Relaxed surfaces of Sc5O7 (C2/m)

Miller indices refer to the conventional cell with roughly a = 10.2 Å, b = 3.0 Å, c = 9.1 Å, beta = 105.4°. A slab's termination, or an adsorbate's site, needn't be the most stable one. Unless it was free, the lattice is the bulk crystal's, which may come from another functional.

A (31-3) slab (42 O and 30 Sc atoms), relaxed in r2SCAN:
72
Lattice="6.7667 0 0 -1.0033 10.0556 0 0 0 25.8456" pbc="T T F"
O 1.805 7.674 7.505
O 1.726 0.7 7.572
Sc 3.75 7.353 7.85
O 5.667 6.336 7.851
Sc 0.985 5.852 7.981
O 3.077 5.322 8.068
Sc 6.684 0.111 8.171
O 0.3 3.878 8.253
Sc 4.979 4.327 8.258
O 3.715 9.625 8.371
O 3.991 2.599 8.512
Sc 1.705 9.372 8.639
Sc 1.928 2.425 8.715
O -0.25 8.88 9.435
O -0.024 1.556 9.565
Sc 4.689 1.228 9.928
Sc 5.809 6.946 9.916
O 3.729 7.344 9.851
O 0.967 6.15 10.004
O 5.044 4.878 10.244
Sc 2.928 5.4 10.217
O 2.61 0.872 10.259
O 2.041 3.568 10.477
Sc -0.066 3.457 10.731
Sc -0.111 9.978 11.282
O 4.497 9.97 11.432
O 4.843 2.616 11.594
Sc 3.666 8.121 11.783
O 1.582 8.603 11.753
Sc 2.767 2.282 11.938
O 5.696 7.383 11.961
Sc 0.912 6.584 12.088
O 0.685 1.971 12.276
O 2.998 6.037 12.257
O 0.061 4.704 12.433
Sc 4.717 4.561 12.718
Sc 5.61 1.155 13.128
O 3.5 1.012 13.413
O 2.876 3.745 13.569
O -0.441 9.735 13.589
Sc 1.645 9.187 13.758
Sc 0.794 3.434 13.908
O 3.628 8.389 13.885
O 0.975 7.169 14.093
Sc 5.657 7.651 14.063
O 5.484 3.101 14.252
O 4.827 5.801 14.414
Sc 2.668 5.793 14.564
Sc 3.626 2.259 15.115
O 1.519 2.149 15.369
Sc 0.632 0.316 15.628
O 5.283 0.838 15.602
O 0.95 4.844 15.587
O 1.59 9.622 15.841
Sc 5.638 4.488 15.918
Sc 3.515 8.826 15.93
O 5.595 8.428 15.995
O 3.585 4.16 16.281
O 2.807 6.892 16.411
Sc 1.632 3.291 17.13
Sc 0.852 6.4 17.207
O 6.336 3.117 17.333
O 5.609 6.146 17.475
Sc 5.348 1.389 17.588
O 3.26 1.838 17.592
Sc 3.643 5.605 17.674
O 0.484 0.394 17.778
Sc 1.572 9.92 17.865
Sc 5.574 8.419 17.996
O 3.657 9.436 17.995
O 1.834 5.016 18.273
O 0.752 8.097 18.34

A (313) slab (49 O and 35 Sc atoms), relaxed in r2SCAN:
84
Lattice="6.7667 0 0 -2.569 11.9944 0 0 0 26.4583" pbc="T T F"
Sc 4.025 9.326 7.638
O 0.292 11.799 7.617
Sc 4.813 0.176 7.897
O 2.17 9.756 8.098
O -0.048 1.094 8.233
O 3.772 7.45 8.179
Sc 2.028 1.474 8.377
O 4.139 1.974 8.639
O -0.841 5.112 8.943
O -1.805 10.204 9.141
Sc 6.044 3.061 9.212
O 1.329 3.195 9.206
Sc 2.028 7.976 9.189
Sc 0.322 10.505 9.248
Sc 4.108 5.756 9.296
O 0.046 8.209 9.617
O 2.081 6.001 9.921
O 2.155 11.611 9.884
Sc 0.056 0.006 10.063
O 2.127 0.447 10.192
O 4.084 3.849 10.5
Sc 0.067 6.27 10.487
Sc 3.943 1.572 10.817
O 6.049 1.785 10.848
Sc 2.044 4.08 10.849
O 2.956 8.692 10.809
Sc -1.659 8.925 10.875
O 4.779 6.615 11.045
O 0.129 10.065 11.462
O 0.103 4.439 11.596
Sc 2.222 10.468 11.664
O 4.332 10.874 11.849
O 2.167 2.285 12.089
Sc 4.879 4.768 12.253
O 0.893 7.12 12.332
Sc 2.998 7.347 12.44
O 4.074 0.238 12.469
Sc -0.592 11.977 12.481
Sc 0.088 2.546 12.581
O 2.797 5.07 12.739
O 4.891 8.448 13
O 4.876 2.892 13.229
Sc 0.208 8.889 13.229
O 2.293 9.331 13.458
O 0.189 0.715 13.72
Sc 2.898 3.238 13.878
O -1.088 5.546 13.989
Sc 1.009 5.802 13.977
Sc 4.186 10.432 14.018
O -0.476 10.659 14.126
Sc 4.873 1.017 14.205
O 0.819 3.499 14.37
O 2.851 6.905 14.61
Sc 4.962 7.311 14.794
O 2.883 1.346 14.863
O 0.288 7.714 14.997
O 2.404 11.164 15.413
Sc 0.942 1.704 15.609
O 3.703 3.999 15.61
Sc 5.809 4.212 15.641
Sc 2.076 8.854 15.584
O 4.227 9.087 15.649
O 5.669 1.935 15.958
Sc 0.35 11.509 15.972
O 0.859 5.337 16.267
Sc 2.93 5.778 16.396
O -1.664 11.777 16.538
O 5.029 6.168 16.575
O 0.371 9.57 16.841
Sc 5.645 0.028 17.162
Sc 3.709 2.724 17.246
Sc 0.095 7.274 17.21
O 1.657 2.59 17.252
O 2.222 7.575 17.317
Sc -1.611 9.803 17.269
O 3.827 0.672 17.516
O 5.614 3.81 17.82
Sc 0.958 4.31 18.081
O 3.034 4.69 18.225
O 3.412 10.328 18.279
O 5.014 8.023 18.36
Sc 4.939 5.608 18.561
O 0.125 5.98 18.841
Sc 3.158 8.453 18.82

A (10-2) slab (35 O and 25 Sc atoms), relaxed in r2SCAN with the first 23 atoms held:
60
Lattice="2.9997 0 0 0 19.8116 0 0 0 26.3697" pbc="T T F"
Sc 0 7.66 11.634
O 1.5 12.232 11.74
O 1.5 15.203 11.837
O 0 18.024 11.862
O 1.5 0.812 11.968
Sc 0 10.717 11.968
O 0 3.41 12.074
O 1.5 6.232 12.099
O 1.5 9.203 12.196
Sc 0 13.775 12.301
Sc 1.5 16.932 12.96
Sc 0 19.767 13.182
Sc 1.5 3.112 13.841
O 0 7.685 13.946
O 0 10.656 14.043
O 1.5 13.477 14.068
Sc 1.5 6.17 14.174
O 0 16.076 14.174
O 0 1.685 14.305
O 1.5 18.675 14.28
O 0 4.655 14.402
Sc 1.5 9.228 14.508
Sc 0 12.385 15.166
O 0 7.449 7.669
O 1.5 10.554 7.944
Sc 0 9.339 8.515
Sc 1.5 6.575 8.64
Sc 1.5 12.028 9.424
O 0 16.68 9.548
O 0 13.698 9.565
O 0 19.589 9.638
O 0 5.458 9.746
O 1.5 2.708 9.834
Sc 1.5 15.279 9.775
O 1.5 8.144 9.869
O 0 10.812 10.001
Sc 1.5 18.386 10.179
Sc 0 1.632 10.559
Sc 1.5 4.422 10.894
Sc 1.5 15.207 15.373
Sc 0 18.315 15.856
O 1.5 6.118 16.244
O 0 8.922 16.216
O 1.5 3.181 16.382
O 0 14.132 16.416
Sc 0 1.632 16.478
O 1.5 11.661 16.455
Sc 0 4.709 16.565
O 1.5 16.945 16.585
O 1.5 19.788 16.624
Sc 1.5 7.874 17.401
Sc 0 10.652 17.796
Sc 1.5 13.626 18.099
O 0 1.259 18.531
O 1.5 9.553 18.489
Sc 1.5 16.691 18.588
O 0 12.466 18.718
Sc 1.5 19.789 18.668
O 0 15.301 18.774
O 0 18.23 18.891

A (203) slab (35 O and 25 Sc atoms), relaxed in r2SCAN with the first 23 atoms held:
60
Lattice="2.9997 0 0 -1.4998 19.568 0 0 0 26.2945" pbc="T T F"
Sc 1.5 12.116 11.294
O 0 1.675 11.917
O 0 4.496 11.908
O 0 7.517 12.026
Sc 1.5 9.001 11.956
O 1.5 16.145 11.965
Sc 1.5 6.033 12.096
O 0 10.538 12.144
O 0 13.359 12.135
O 0 18.458 12.087
Sc 1.5 2.919 12.758
Sc 0 0 13.143
Sc 0 16.649 13.527
O 1.5 9.03 14.142
O 1.5 1.11 14.198
O 1.5 6.209 14.151
Sc 0 13.535 14.19
O 0 3.423 14.321
Sc 0 10.567 14.33
O 1.5 12.051 14.26
O 1.5 15.072 14.377
O 1.5 17.893 14.369
Sc 0 7.452 14.992
O 1.5 12.162 7.519
O 0 9.082 7.855
Sc 1.5 10.273 8.419
Sc 0 13.041 8.472
Sc 0 7.608 9.285
O 1.5 2.975 9.62
O 1.5 0.057 9.743
Sc 0 4.469 9.724
O 0 11.486 9.718
O 0 16.803 9.733
O 1.5 13.953 9.757
Sc 0 1.453 9.904
O 1.5 6.062 9.873
O 1.5 8.827 9.972
Sc 1.5 17.959 10.455
Sc 0 15.142 10.833
Sc 1.5 4.556 15.379
Sc 0 1.638 15.713
O 0 10.722 16.292
O 0 5.682 16.361
O 0 13.491 16.471
Sc 1.5 15.086 16.511
Sc 1.5 18.041 16.496
O 1.5 0.11 16.599
O 1.5 2.874 16.637
O 1.5 8.022 16.572
O 0 16.529 16.576
Sc 1.5 11.873 17.014
Sc 0 9.173 17.816
Sc 1.5 6.326 18.006
O 1.5 10.429 18.391
Sc 1.5 3.223 18.621
O 1.5 18.451 18.557
Sc 1.5 0.149 18.652
O 0 4.564 18.745
O 0 7.397 18.773
O 0 1.692 18.971

A (311) slab (35 O and 25 Sc atoms), relaxed in r2SCAN:
60
Lattice="6.7667 0 0 0.2085 9.4583 0 0 0 24.8283" pbc="T T F"
O 5.673 4.8 7.648
Sc 4.088 6.039 7.652
O 3.114 8.435 8.116
Sc 5.074 9.054 8.24
O 0.041 0.218 8.345
Sc 1.994 0.867 8.305
O 2.154 5.676 8.328
O 4.116 1.475 8.376
O 1.213 2.761 8.482
Sc 0.187 6.188 8.643
Sc 5.905 3.032 8.684
O 4.777 6.682 9.377
O 4.112 3.698 9.723
Sc 2.122 4.125 9.664
Sc 3.016 7.778 10.078
O 6.807 4.642 10.194
O 0.912 7.48 10.183
O 2.114 0.477 10.344
O 4.928 9.059 10.344
Sc 0.045 0.018 10.391
Sc 3.976 1.737 10.605
O 6.06 1.964 10.556
Sc 4.872 5.287 10.865
O 2.778 5.658 11.264
O 2.131 2.844 11.567
Sc 0.108 3.277 11.913
O 5.726 6.602 12.236
Sc 1.047 6.85 12.158
O 2.883 8.088 12.347
O 4.876 3.822 12.414
Sc 4.981 8.551 12.414
O 0.312 9.014 12.481
O 4.027 1.042 12.592
Sc 1.939 0.794 12.67
Sc 2.878 4.367 12.915
O 0.855 4.799 13.261
O 0.208 1.985 13.564
Sc 4.881 2.357 13.963
Sc 5.777 5.907 14.223
O 3.693 5.68 14.272
Sc 2.941 7.626 14.437
O 0.872 7.167 14.484
O 5.033 8.043 14.484
O 2.074 0.163 14.645
O 2.946 3.001 14.634
Sc 6.946 9.324 14.75
O 5.641 3.945 15.106
Sc 0.864 3.519 15.164
O 4.975 0.961 15.451
Sc 3.848 4.612 16.145
Sc 2.799 1.455 16.185
O 1.772 4.882 16.347
O 0.832 1.967 16.5
O 5.637 6.169 16.453
Sc 0.992 6.777 16.524
O 2.945 7.426 16.483
Sc 4.887 8.048 16.588
O 6.848 8.667 16.712
Sc 5.664 1.604 17.176
O 4.079 2.844 17.18

A (51-1) slab (49 O and 35 Sc atoms), relaxed in r2SCAN:
84
Lattice="9.0432 0 0 -3.824 8.6533 0 0 0 27.219" pbc="T T F"
Sc 2.751 2.035 7.84
O 4.802 2.042 7.808
O -0.665 5.541 8.09
O 3.121 0.065 8.196
Sc 1.138 5.074 8.281
Sc 5.112 0.142 8.532
O 3.093 4.056 8.543
Sc 5.141 3.704 8.837
O 7.112 0.523 9.072
O 1.938 6.852 9.064
Sc -0.263 1.758 9.239
O 7.051 3.147 9.418
O 1.92 1.921 9.667
O 5.494 5.584 9.709
Sc -1.408 5.149 9.809
Sc 3.891 7.244 9.799
O -3.431 8.399 9.96
Sc -1.397 8.598 10.067
O 0.639 4.423 10.219
O 4.625 0.413 10.545
Sc 2.577 3.67 10.52
Sc 6.415 1.674 10.847
O 4.604 3.106 10.815
O -0.769 6.819 10.911
O -0.569 1.911 11.306
Sc 1.307 7.011 11.311
O 3.111 5.581 11.371
O 3.218 8.189 11.577
Sc 5.184 5.07 11.727
Sc 0.054 0.077 12.011
O -1.879 4.458 11.987
Sc 0.041 3.659 12.144
O 2.105 0.398 12.284
Sc 3.884 1.534 12.475
O 2.113 3.083 12.494
O 5.745 6.816 12.691
O 5.973 1.798 12.87
Sc -1.195 6.897 12.958
O 0.634 5.51 13.055
O 0.674 8.118 13.152
Sc 2.68 5.004 13.397
O 4.644 4.267 13.609
Sc 2.732 8.594 13.609
Sc 6.607 3.53 13.822
O 8.613 0.417 14.067
O -0.389 3.025 14.164
Sc 1.439 1.637 14.261
O 3.314 6.736 14.349
O 3.542 1.719 14.528
O -1.868 5.451 14.725
Sc 5.403 7 14.744
O -1.86 8.136 14.935
Sc 0.204 4.876 15.075
O 2.123 4.076 15.232
Sc 0.19 8.457 15.208
Sc 4.104 3.465 15.492
O 6.07 0.345 15.642
O 6.176 2.954 15.848
Sc 7.98 1.523 15.908
O 0.813 6.623 15.913
O 1.013 1.715 16.308
O 4.683 5.428 16.404
Sc 2.873 6.86 16.372
Sc 6.711 4.864 16.699
O 4.662 8.121 16.674
O -0.395 4.112 17
Sc -2.182 8.59 17.152
O 3.675 0.136 17.259
Sc 5.397 1.291 17.42
Sc 1.652 3.385 17.41
O 3.793 2.95 17.51
O -1.676 6.614 17.552
O 2.236 5.388 17.801
Sc 0.507 6.776 17.98
O 2.175 8.011 18.147
O 7.35 1.682 18.155
Sc 4.147 4.83 18.382
O 6.194 4.478 18.676
Sc 4.176 8.393 18.687
Sc -0.893 3.46 18.938
O -2.876 8.469 19.023
O 0.909 2.994 19.129
Sc -2.507 6.499 19.379
O 4.485 6.493 19.411

A (11-1) slab (28 O and 20 Sc atoms), relaxed in r2SCAN:
48
Lattice="5.2718 0 0 2.1258 8.9222 0 0 0 25.467" pbc="T T F"
O 1.131 0.848 7.584
O 5.09 6.368 7.623
O 3.678 2.51 7.745
Sc 4.314 4.45 7.758
Sc 4.02 7.977 8.363
Sc 4.64 0.863 8.503
O 2.677 5.021 8.579
Sc 1.943 2.352 8.818
O 2.181 7.916 9.217
Sc 6.368 6.146 9.282
O 5.373 4.248 9.494
O 2.737 0.537 9.626
O 5.453 1.622 10.224
O 4.57 6.92 10.322
Sc 3.603 4.937 10.519
O 2.659 3.106 10.638
Sc 3.209 8.572 11.082
O 1.939 5.863 11.3
Sc 3.602 1.399 11.359
Sc 0.784 3.191 11.622
O 6.633 8.614 12.082
Sc 5.597 6.834 12.186
O 1.737 1.22 12.442
O 4.632 4.877 12.386
O 4.539 2.318 13.025
O 3.771 7.583 13.081
Sc 2.805 5.626 13.281
O 1.77 3.846 13.385
Sc 0.221 0.347 13.845
Sc 2.675 2.139 14.108
O 6.463 6.597 14.167
Sc 5.194 3.888 14.385
O 3.617 0.432 14.829
Sc 4.799 7.523 14.948
O 3.833 5.541 15.145
O 0.824 1.916 15.243
O 3.54 3.001 15.841
O 3.029 8.212 15.973
O 6.222 4.544 16.25
Sc 2.035 6.315 16.185
Sc 4.333 1.186 16.649
O 5.725 7.439 16.888
Sc 1.636 2.675 16.964
Sc 4.383 4.483 17.104
O 2.599 1.028 17.722
Sc 4.088 8.01 17.709
O 3.312 6.092 17.844
O 5.145 2.69 17.883

A (102) slab (42 O and 30 Sc atoms), relaxed in r2SCAN with the first 30 atoms held:
72
Lattice="2.9997 0 0 0 24.2049 0 0 0 27.3157" pbc="T T F"
O 1.5 23.002 11.488
O 0 20.688 11.579
Sc 1.5 2.871 11.784
O 1.5 17.93 12.006
Sc 0 13.574 12.23
O 1.5 15.121 12.275
Sc 0 0 12.436
O 1.5 12.102 12.436
O 1.5 9.083 12.598
Sc 0 10.631 12.643
O 1.5 6.275 12.867
Sc 1.5 21.334 13.089
O 0 3.517 13.294
O 1.5 1.203 13.385
Sc 0 7.591 13.59
O 0 22.65 13.812
Sc 1.5 18.294 14.036
O 0 19.842 14.081
Sc 1.5 4.72 14.242
O 0 16.823 14.242
O 0 13.804 14.404
Sc 1.5 15.352 14.449
O 0 10.996 14.673
Sc 0 1.85 14.894
O 1.5 8.238 15.099
O 0 5.923 15.191
Sc 1.5 12.312 15.396
O 1.5 3.166 15.617
Sc 0 23.014 15.841
O 1.5 0.357 15.886
O 0 16.263 7.517
O 1.5 13.243 8.14
Sc 1.5 17.232 8.388
Sc 0 14.481 8.589
O 1.5 21.178 9.326
O 0 18.307 9.521
Sc 1.5 11.923 9.709
O 1.5 15.814 9.788
Sc 0 22.146 10.189
O 0 13.209 10.277
Sc 1.5 8.852 10.424
O 0 10.449 10.434
O 0 7.358 10.457
Sc 1.5 19.464 10.543
O 0 4.478 10.866
Sc 1.5 5.862 10.883
O 0 1.629 11.173
Sc 0 16.504 11.352
Sc 0 9.467 16.048
O 1.5 21.498 16.062
Sc 0 20.068 16.202
O 1.5 18.47 16.3
O 1.5 15.698 16.384
Sc 1.5 6.599 16.644
O 1.5 10.682 16.921
O 0 13.031 16.913
Sc 0 16.915 17.001
O 0 7.912 17.46
Sc 1.5 3.549 17.718
O 0 5.149 17.673
Sc 1.5 0.525 17.931
O 0 2.075 17.943
O 0 23.461 17.91
Sc 1.5 14.298 18.044
Sc 0 11.483 18.497
O 0 15.599 18.502
O 1.5 12.62 19.163
Sc 0 8.456 19.399
O 1.5 9.8 19.401
O 1.5 4.138 19.746
Sc 0 5.404 19.72
O 1.5 6.964 19.897
